Relaxed structures: CuPd(110) on N-ended TaN(0001) (tungsten carbide structure)

The metal film is strained to fit the substrate, and the learned potential PET-MAD placed it. DFT then relaxed the substrate's upper half and the film's two nearest planes, with the rest of the film rigid.

The strained film alone (24 Cu and 24 Pd atoms), relaxed in r2SCAN+rVV10:
48
Lattice="-4.3947 2.5373 0 -7.3246 -12.6865 0 0 0 26.1814" pbc="T T F"
Cu -6.916 -10.724 14.294
Pd -9.093 -9.419 14.3
Cu -7.169 -7.686 14.296
Pd -9.388 -6.46 14.297
Pd -5.176 -6.042 14.294
Cu -7.395 -4.819 14.289
Cu -3.26 -4.313 14.298
Pd -5.479 -3.08 14.293
Cu -3.499 -1.418 14.298
Pd -5.677 -0.114 14.301
Pd -1.564 0.299 14.301
Cu -3.742 1.601 14.298
Cu -8.991 -10.901 16.372
Pd -11.188 -9.632 16.389
Pd -7.036 -9.211 16.367
Cu -9.234 -7.941 16.371
Cu -5.086 -7.516 16.371
Pd -7.283 -6.246 16.392
Cu -5.326 -4.559 16.367
Pd -7.524 -3.291 16.369
Pd -3.375 -2.865 16.392
Cu -5.573 -1.599 16.369
Cu -1.421 -1.174 16.375
Pd -3.619 0.094 16.372
Cu -6.913 -10.689 18.476
Pd -9.111 -9.421 18.476
Cu -7.157 -7.729 18.476
Pd -9.355 -6.46 18.476
Pd -5.204 -6.038 18.476
Cu -7.402 -4.769 18.476
Cu -3.251 -4.346 18.476
Pd -5.448 -3.077 18.476
Cu -3.495 -1.386 18.476
Pd -5.692 -0.117 18.476
Pd -1.542 0.306 18.476
Cu -3.739 1.574 18.476
Cu -8.989 -10.901 20.573
Pd -11.186 -9.632 20.573
Pd -7.035 -9.209 20.573
Cu -9.233 -7.941 20.573
Cu -5.082 -7.518 20.573
Pd -7.279 -6.249 20.573
Cu -5.326 -4.557 20.573
Pd -7.524 -3.289 20.573
Pd -3.373 -2.866 20.573
Cu -5.57 -1.597 20.573
Cu -1.42 -1.174 20.573
Pd -3.617 0.094 20.573

The substrate's slab alone (30 N and 30 Ta atoms), relaxed in r2SCAN+rVV10:
60
Lattice="-4.3947 2.5373 0 -7.3246 -12.6865 0 0 0 26.1814" pbc="T T F"
Ta -8.785 -10.152 5.5
Ta -10.25 -7.615 5.5
Ta -7.32 -7.615 5.5
Ta -8.785 -5.078 5.5
Ta -5.855 -5.078 5.5
Ta -7.32 -2.54 5.5
Ta -4.39 -2.54 5.5
Ta -5.855 -0.003 5.5
Ta -2.925 -0.003 5.5
Ta -4.39 2.534 5.5
N -7.325 -10.994 6.962
N -8.79 -8.457 6.962
N -5.86 -8.457 6.962
N -7.325 -5.92 6.962
N -4.395 -5.92 6.962
N -5.86 -3.382 6.962
N -2.93 -3.382 6.962
N -4.395 -0.845 6.962
N -1.465 -0.845 6.962
N -2.93 1.692 6.962
Ta -8.79 -10.149 8.377
Ta -5.86 -10.149 8.377
Ta -7.325 -7.612 8.377
Ta -4.395 -7.612 8.377
Ta -5.86 -5.075 8.377
Ta -2.93 -5.075 8.377
Ta -4.395 -2.537 8.377
Ta -1.465 -2.537 8.377
Ta -2.93 0 8.377
Ta 0 0 8.377
N -7.325 -10.995 9.774
N -8.79 -8.457 9.774
N -5.86 -8.457 9.774
N -7.325 -5.92 9.774
N -4.395 -5.92 9.774
N -5.86 -3.383 9.774
N -2.93 -3.383 9.774
N -4.395 -0.846 9.774
N -1.465 -0.846 9.774
N -2.93 1.692 9.774
Ta -8.788 -10.149 11.345
Ta -10.252 -7.612 11.345
Ta -7.323 -7.612 11.345
Ta -8.788 -5.074 11.345
Ta -5.858 -5.074 11.345
Ta -7.323 -2.537 11.345
Ta -4.393 -2.537 11.345
Ta -5.858 0 11.345
Ta -2.928 0 11.345
Ta -4.393 2.538 11.345
N -7.323 -10.995 12.383
N -8.787 -8.457 12.383
N -5.858 -8.457 12.383
N -7.323 -5.92 12.383
N -4.393 -5.92 12.383
N -5.858 -3.383 12.383
N -2.928 -3.383 12.383
N -4.393 -0.845 12.383
N -1.463 -0.845 12.383
N -2.928 1.692 12.383

The strained film alone (24 Cu and 24 Pd atoms), relaxed in r2SCAN+rVV10:
48
Lattice="-4.3947 2.5373 0 -7.3246 -12.6865 0 0 0 26.1814" pbc="T T F"
Cu -7.323 -10.951 14.721
Pd -9.52 -9.682 14.724
Pd -5.369 -9.259 14.724
Cu -7.567 -7.99 14.721
Pd -5.614 -6.299 14.724
Cu -7.811 -5.03 14.721
Cu -3.66 -4.607 14.721
Pd -5.858 -3.339 14.724
Pd -1.707 -2.916 14.724
Cu -3.905 -1.647 14.721
Pd -1.951 0.044 14.724
Cu -4.149 1.313 14.721
Pd -7.201 -12.431 16.804
Cu -9.398 -11.162 16.796
Pd -7.445 -9.47 16.804
Cu -9.642 -8.202 16.796
Cu -5.492 -7.779 16.796
Pd -7.689 -6.51 16.804
Pd -3.538 -6.087 16.804
Cu -5.736 -4.819 16.796
Pd -3.782 -3.127 16.804
Cu -5.98 -1.858 16.796
Cu -1.829 -1.436 16.796
Pd -4.027 -0.167 16.804
Cu -7.321 -10.949 18.9
Pd -9.519 -9.681 18.9
Pd -5.368 -9.258 18.9
Cu -7.566 -7.989 18.9
Pd -5.612 -6.298 18.9
Cu -7.81 -5.029 18.9
Cu -3.659 -4.606 18.9
Pd -5.857 -3.337 18.9
Pd -1.706 -2.915 18.9
Cu -3.903 -1.646 18.9
Pd -1.95 0.046 18.9
Cu -4.147 1.314 18.9
Pd -7.199 -12.429 20.997
Cu -9.397 -11.161 20.997
Pd -7.443 -9.469 20.997
Cu -9.641 -8.2 20.997
Cu -5.49 -7.778 20.997
Pd -7.688 -6.509 20.997
Pd -3.537 -6.086 20.997
Cu -5.734 -4.817 20.997
Pd -3.781 -3.126 20.997
Cu -5.979 -1.857 20.997
Cu -1.828 -1.434 20.997
Pd -4.025 -0.166 20.997
